Relaxed structures: Cmc21 Si2N2O(010) on P41212 TeO2(101)

1 cell of Si2N2O(010) on 1 of TeO2(101), with [001] along [010]; the film is strained by +1.1% and −1.5% in the plane and −0.4% along its normal. The learned potential PET-MAD placed the film on the substrate, for up to three pairs of terminations. DFT then relaxed up to 6 Å on each side of the interface, with the rest of the substrate held and the rest of the film rigid, and the same atoms of each slab alone.

The strained slab of Cmc21 Si2N2O(010) alone (28 N, 14 O and 28 Si atoms), relaxed in r2SCAN+rVV10:
70
Lattice="4.7759 0 0 0 8.9761 0 0 0 32" pbc="T T F"
N 0.871 2.067 7.072
N 0.871 5.911 7.071
O 2.946 3.988 7.181
Si 2.353 2.51 7.48
Si 2.353 5.467 7.479
O 0.294 8.476 7.99
Si 0.188 1.104 8.26
Si 0.188 6.873 8.259
N 3.304 1.551 8.491
N 3.303 6.426 8.49
N 0.893 1.413 9.852
N 0.893 6.563 9.851
Si 2.56 1.07 9.999
Si 2.56 6.906 9.998
O 2.876 8.476 10.268
O 0.443 3.988 10.699
Si 0.179 2.411 11.054
Si 0.179 5.565 11.054
N 3.285 2.049 11.215
N 3.285 5.927 11.215
N 0.896 2.058 12.587
N 0.896 5.918 12.586
Si 2.563 2.42 12.739
Si 2.562 5.556 12.738
O 2.833 3.988 13.086
O 0.445 8.476 13.447
Si 0.175 1.068 13.794
Si 0.175 6.908 13.796
N 3.284 1.429 13.947
N 3.283 6.548 13.945
N 0.896 1.43 15.32
N 0.896 6.546 15.32
Si 2.562 1.068 15.472
Si 2.563 6.908 15.473
O 2.833 8.476 15.82
O 0.445 3.988 16.181
Si 0.175 2.42 16.529
Si 0.175 5.556 16.528
N 3.283 2.06 16.679
N 3.284 5.917 16.681
N 0.896 2.058 18.054
N 0.896 5.918 18.054
Si 2.563 2.42 18.206
Si 2.562 5.556 18.206
O 2.833 3.988 18.554
O 0.445 8.476 18.915
Si 0.175 1.068 19.262
Si 0.175 6.908 19.263
N 3.284 1.429 19.414
N 3.283 6.548 19.413
N 0.898 1.444 20.783
N 0.896 6.534 20.784
Si 2.565 1.079 20.945
Si 2.565 6.895 20.945
O 2.819 8.475 21.294
O 0.482 3.987 21.738
Si 0.173 2.416 22.005
Si 0.172 5.558 22.002
N 3.28 2.078 22.143
N 3.28 5.896 22.143
N 0.917 1.942 23.513
N 0.916 6.034 23.511
Si 2.578 2.382 23.738
Si 2.577 5.594 23.736
O 2.693 3.988 24
Si 4.744 0.971 24.512
Si 4.744 7.005 24.511
O 0.58 8.475 24.812
N 3.252 1.393 24.906
N 3.25 6.587 24.901

The interface (28 N, 54 O, 28 Si and 20 Te atoms), relaxed in r2SCAN+rVV10:
130
Lattice="4.7759 0 0 0 8.9761 0 0 0 51.84" pbc="T T F"
O 3.868 0.232 6.601
Te 4.733 7.467 6.702
O 0.721 5.413 6.844
O 4.028 2.971 7.101
Te 2.676 1.696 7.431
O 3.372 6.709 7.78
O 1.035 8.15 8.189
Te 0.17 4.393 8.325
O 1.564 3.124 8.581
O 3.112 1.051 9.169
O 1.621 5.573 9.473
Te 2.272 7.318 9.463
Te 4.685 1.395 10.612
O 4.13 3.183 10.824
O 0.658 7.744 10.774
O 3.628 5.796 11.331
Te 2.497 4.29 11.634
O 3.543 0.507 11.837
O 1.155 1.86 12.257
Te 0.109 7.053 12.46
O 1.233 5.567 12.747
O 3.044 3.693 13.335
O 1.731 8.14 13.27
Te 2.279 0.957 13.471
Te 4.667 3.952 14.666
O 0.656 1.215 14.802
O 4.119 5.744 14.867
O 3.62 8.317 15.39
Te 2.497 6.831 15.677
O 3.543 3.049 15.881
O 1.155 4.401 16.3
Te 0.109 0.618 16.503
O 1.233 8.109 16.791
O 1.731 1.705 17.314
O 3.044 6.234 17.379
Te 2.279 3.498 17.514
Te 4.667 6.493 18.71
O 0.656 3.756 18.845
O 4.119 8.285 18.911
O 3.62 1.882 19.434
Te 2.497 0.396 19.721
O 3.543 5.59 19.924
O 1.155 6.942 20.344
Te 0.09 3.151 20.537
O 1.234 1.661 20.819
O 1.68 4.252 21.399
O 3.154 8.829 21.411
Te 2.217 6.056 21.627
Te 4.587 0.072 22.898
O 4.372 1.923 23.036
O 0.716 6.365 23.04
O 3.558 4.378 23.372
Te 2.468 2.854 23.582
O 2.936 8.732 23.84
O 1.203 4.046 24.506
Te 0.01 5.461 24.662
O 0.57 8.812 24.933
O 2.911 2.152 25.332
O 2.683 6.847 25.556
Te 2.294 8.754 25.673
O 2.993 4.433 26.446
Si 2.383 2.908 26.809
N 0.783 2.635 26.919
Si 2.326 5.865 26.889
N 0.675 5.988 26.915
N 3.176 2.314 28.198
N 3.095 6.346 28.301
Si 0.05 2.784 28.4
Si 4.735 5.84 28.47
O 0.064 4.319 29.02
O 2.651 8.835 29.122
Si 2.404 1.44 29.465
Si 2.361 7.289 29.524
N 0.744 1.777 29.631
N 0.701 6.907 29.624
N 3.122 1.8 30.994
N 3.099 6.917 31.027
Si 0.013 1.429 31.147
Si 4.771 7.267 31.167
O 0.273 8.832 31.511
O 2.66 4.342 31.872
Si 2.387 2.771 32.221
Si 2.387 5.907 32.219
N 0.72 2.412 32.37
N 0.72 6.268 32.372
N 3.108 2.41 33.745
N 3.108 6.269 33.745
Si 4.775 2.771 33.898
Si 4.775 5.907 33.897
O 0.27 4.339 34.245
O 2.658 8.828 34.606
Si 2.387 1.419 34.953
Si 2.387 7.259 34.954
N 0.72 1.78 35.105
N 0.72 6.899 35.104
N 3.108 1.781 36.479
N 3.108 6.898 36.479
Si 4.775 1.419 36.63
Si 4.775 7.259 36.631
O 0.27 8.827 36.979
O 2.658 4.34 37.34
Si 2.387 2.771 37.688
Si 2.387 5.907 37.687
N 0.72 2.412 37.838
N 0.72 6.268 37.839
N 3.108 2.41 39.213
N 3.108 6.269 39.213
Si 4.775 2.771 39.365
Si 4.775 5.907 39.364
O 0.27 4.339 39.713
O 2.65 8.828 40.066
Si 2.389 1.421 40.422
Si 2.389 7.259 40.422
N 0.723 1.783 40.57
N 0.723 6.897 40.568
N 3.111 1.769 41.948
N 3.11 6.912 41.948
Si 4.769 1.401 42.078
Si 4.768 7.279 42.077
O 0.299 8.828 42.431
O 2.527 4.341 42.605
Si 2.42 2.792 43.166
Si 2.418 5.89 43.166
N 0.75 2.375 43.301
N 0.749 6.306 43.3
Si 4.637 2.996 44.562
Si 4.635 5.685 44.559
N 3.092 2.61 44.692
N 3.091 6.069 44.693
O 0.521 4.341 45.215

The strained slab of Cmc21 Si2N2O(010) alone (28 N, 14 O and 28 Si atoms), relaxed in r2SCAN+rVV10:
70
Lattice="4.7759 0 0 0 8.9761 0 0 0 32" pbc="T T F"
O 2.885 4.342 6.576
N 0.685 2.609 7.09
N 0.685 6.075 7.09
Si 2.228 2.994 7.225
Si 2.228 5.69 7.224
N 3.119 2.365 8.481
N 3.12 6.319 8.48
Si 0.013 2.792 8.615
Si 0.014 5.892 8.615
O 0.096 4.342 9.172
O 2.677 8.83 9.353
Si 2.366 1.401 9.71
Si 2.366 7.282 9.71
N 0.708 1.771 9.838
N 0.709 6.912 9.839
N 3.096 1.787 11.219
N 3.096 6.896 11.218
Si 4.764 1.422 11.367
Si 4.764 7.261 11.368
O 0.254 8.829 11.725
O 2.644 4.341 12.08
Si 2.372 2.773 12.428
Si 2.372 5.909 12.427
N 0.704 2.413 12.578
N 0.705 6.27 12.58
N 3.093 2.412 13.953
N 3.093 6.271 13.953
Si 4.76 2.773 14.105
Si 4.76 5.909 14.105
O 0.254 4.341 14.453
O 2.643 8.829 14.814
Si 2.372 1.421 15.161
Si 2.372 7.261 15.162
N 0.705 1.782 15.313
N 0.704 6.901 15.312
N 3.093 1.783 16.687
N 3.093 6.9 16.687
Si 4.76 1.421 16.838
Si 4.76 7.261 16.839
O 0.254 8.829 17.187
O 2.643 4.341 17.548
Si 2.372 2.773 17.896
Si 2.372 5.909 17.895
N 0.704 2.413 18.046
N 0.705 6.27 18.047
N 3.093 2.412 19.421
N 3.093 6.271 19.421
Si 4.76 2.773 19.573
Si 4.76 5.909 19.572
O 0.254 4.341 19.921
O 2.635 8.83 20.274
Si 2.374 1.422 20.63
Si 2.374 7.261 20.63
N 0.708 1.784 20.778
N 0.708 6.899 20.776
N 3.096 1.771 22.156
N 3.095 6.914 22.156
Si 4.753 1.403 22.286
Si 4.753 7.281 22.285
O 0.284 8.83 22.639
O 2.512 4.343 22.813
Si 2.405 2.794 23.374
Si 2.403 5.892 23.374
N 0.735 2.377 23.509
N 0.734 6.308 23.508
Si 4.622 2.998 24.77
Si 4.62 5.687 24.767
N 3.077 2.612 24.9
N 3.075 6.071 24.901
O 0.506 4.343 25.423
